Relaxed surfaces of Zr2Y2O7 (Cm)

Miller indices refer to the conventional cell with roughly a = 12.3 Å, b = 3.7 Å, c = 6.4 Å, beta = 100.0°. A slab's termination, or an adsorbate's site, needn't be the most stable one. Unless it was free, the lattice is the bulk crystal's, which may come from another functional.

A (100) slab (14 O, 4 Y and 4 Zr atoms), relaxed in r2SCAN with the first 10 atoms held:
22
Lattice="3.6452 0 0 0 6.4199 0 0 0 26.0329" pbc="T T F"
O 0 5.907 10.552
Y 1.823 0.783 11.292
Zr 0 4.112 11.615
O 0 2.037 11.905
O 1.823 5.079 12.283
O 1.823 1.196 13.75
O 0 3.883 13.817
Zr 0 1.871 14.354
Y 1.823 5.266 14.493
O 0 6.335 15.172
O 0 2.425 7.665
O 1.823 4.996 7.816
Zr 1.823 3.043 8.359
Y 0 6.359 8.391
O 1.823 1.021 9.073
O 1.823 3.459 10.312
O 0 2.433 16.26
O 1.823 4.828 16.692
Y 0 6.095 17.406
Zr 1.823 3.011 17.692
O 1.823 0.974 17.99
O 0 3.761 18.497

A (010) slab (42 O, 12 Y and 12 Zr atoms), relaxed in r2SCAN with the first 22 atoms held:
66
Lattice="6.4199 0 0 -2.2636 12.2003 0 0 0 24.4129" pbc="T T F"
O 1.751 1.478 11.295
Zr -0.044 2.542 11.295
O 4.301 2.832 11.295
O -0.274 4.743 11.295
Zr 4.134 5.28 11.295
O 2.178 6.098 11.295
O 4.64 7.241 11.295
Y 1.915 8.318 11.295
O -0.209 9.309 11.295
O 2.328 10.777 11.295
Y -0.022 11.52 11.295
O 5.771 1.141 13.118
Y 3.047 2.218 13.118
O 0.922 3.209 13.118
O 3.46 4.677 13.118
Y 1.11 5.42 13.118
O 0.619 7.578 13.118
Zr -1.176 8.642 13.118
O 3.169 8.932 13.118
O -1.405 10.844 13.118
Zr 3.002 11.38 13.118
O 1.047 12.199 13.118
O 0.963 0.994 7.201
O 2.566 6.254 7.441
O -0.205 4.428 7.527
O 2.099 10.646 7.603
O 4.172 2.859 7.681
O -0.33 9.145 7.743
Y -0.155 11.361 7.746
Zr 4.176 5.049 7.828
Y 1.832 8.395 7.756
Zr -0.22 2.383 7.946
O 5.124 6.411 8.896
Y 0.981 5.418 9.292
Zr 2.932 11.256 9.343
O 3.227 8.951 9.391
O 0.962 12.186 9.388
O 0.939 3.117 9.486
O 3.26 4.535 9.534
O 0.859 7.635 9.488
O -1.474 10.969 9.481
O 5.572 1.197 9.574
Y 3.117 2.21 9.561
Zr -1.134 8.427 9.559
O 4.441 7.297 14.839
O 1.991 1.535 14.925
Zr -0.002 2.326 14.854
O -0.342 4.869 14.932
Y 1.985 8.31 14.852
O -0.193 9.217 14.927
O 2.128 10.635 14.879
O 4.359 2.851 15.022
O 2.094 6.086 15.025
Zr 4.064 5.156 15.07
Y -0.151 11.518 15.121
O 6.255 0.311 15.517
Zr -1.351 8.483 16.467
Zr 3.044 11.149 16.585
Y 2.964 2.295 16.657
O 0.802 3.044 16.669
Y 0.977 5.261 16.667
O 3.04 8.959 16.732
O 3.231 4.546 16.81
O -1.337 10.528 16.886
O 3.698 0.154 16.972
O -0.169 7.094 17.212

A (10-1) slab (28 O, 8 Y and 8 Zr atoms), relaxed in r2SCAN with the first 18 atoms held:
44
Lattice="3.6452 0 0 0 12.8888 0 0 0 26.3925" pbc="T T F"
O 0 12.756 11.275
O 1.823 9.947 11.565
Y 0 2.327 11.677
Zr 0 8.427 11.685
Zr 1.823 11.967 11.719
Y 1.823 5.33 11.849
O 1.823 7.483 12.385
O 0 4.343 12.642
O 1.823 1.342 12.666
O 0 8.855 13.727
O 1.823 11.826 13.796
O 1.823 5.276 14.313
O 0 2.468 14.603
Zr 1.823 0.947 14.724
Y 1.823 7.737 14.715
Zr 0 4.487 14.757
Y 0 10.74 14.888
O 0 0.004 15.423
O 1.777 1.311 7.723
O 0.013 10.788 7.77
O 1.905 7.211 8.087
O 0.284 4.628 8.326
Y 3.633 0.004 8.505
Zr 1.685 3.008 8.736
Zr 0.084 6.62 8.726
Y 1.84 9.944 8.688
O 3.606 2.131 9.434
O 1.819 11.96 9.547
O 0.047 8.705 9.66
O 1.814 3.457 10.723
O 0.003 6.356 10.73
O 0 6.866 15.81
O 1.842 9.637 15.769
O 1.812 1.435 16.778
O 3.473 4.389 16.826
O 0.066 10.806 17.155
Y 0.012 0.274 17.777
Zr 3.456 6.42 17.771
Zr 1.957 10.1 17.788
Y 1.77 3.229 18.031
O 3.017 8.345 18.28
O 1.626 5.759 18.427
O 1.877 11.951 18.585
O 3.594 2.288 18.796

A (111) slab (28 O, 8 Y and 8 Zr atoms), relaxed in r2SCAN with the first 22 atoms held:
44
Lattice="6.4664 0 0 0.0962 7.3819 0 0 0 25.9869" pbc="T T F"
O 0.987 5.43 10.641
O 1.325 1.881 10.687
O 4.441 7.231 10.735
Y 0.018 0.05 11.348
Zr 3.326 5.544 11.375
Y 3.377 1.69 11.508
Zr 0.351 3.634 11.511
O 5.5 2.09 11.995
O 2.468 3.806 12.134
O 5.088 5.082 12.261
O 2.361 7.043 12.356
O 6.426 7.244 13.631
O 3.317 1.662 13.726
O 0.298 3.694 13.678
Y 5.457 1.864 14.339
Zr 2.299 7.358 14.365
Y 2.35 3.504 14.498
Zr 5.79 5.447 14.502
O 4.472 3.903 14.985
O 1.44 5.619 15.125
O 1.238 1.475 15.346
O 4.061 6.895 15.251
O 5.336 5.379 7.485
O 2.199 3.568 7.62
O 2.235 0.066 7.831
Zr 4.282 3.818 8.28
Y 0.982 5.468 8.393
Zr 1.475 1.807 8.627
Y 4.401 7.208 8.552
O 6.418 0.322 8.898
O 3.597 2.001 9.138
O 6.193 3.403 9.102
O 3.429 5.197 9.366
O 5.336 1.728 16.536
O 5.776 5.471 16.527
O 2.301 3.47 16.73
Y 4.508 3.739 17.265
Zr 4.61 7.222 17.325
Zr 0.989 1.775 17.427
Y 1.307 5.29 17.575
O 2.859 0.958 17.786
O 3.524 5.619 18.03
O 0.038 0.003 18.108
O 0.156 3.444 18.268
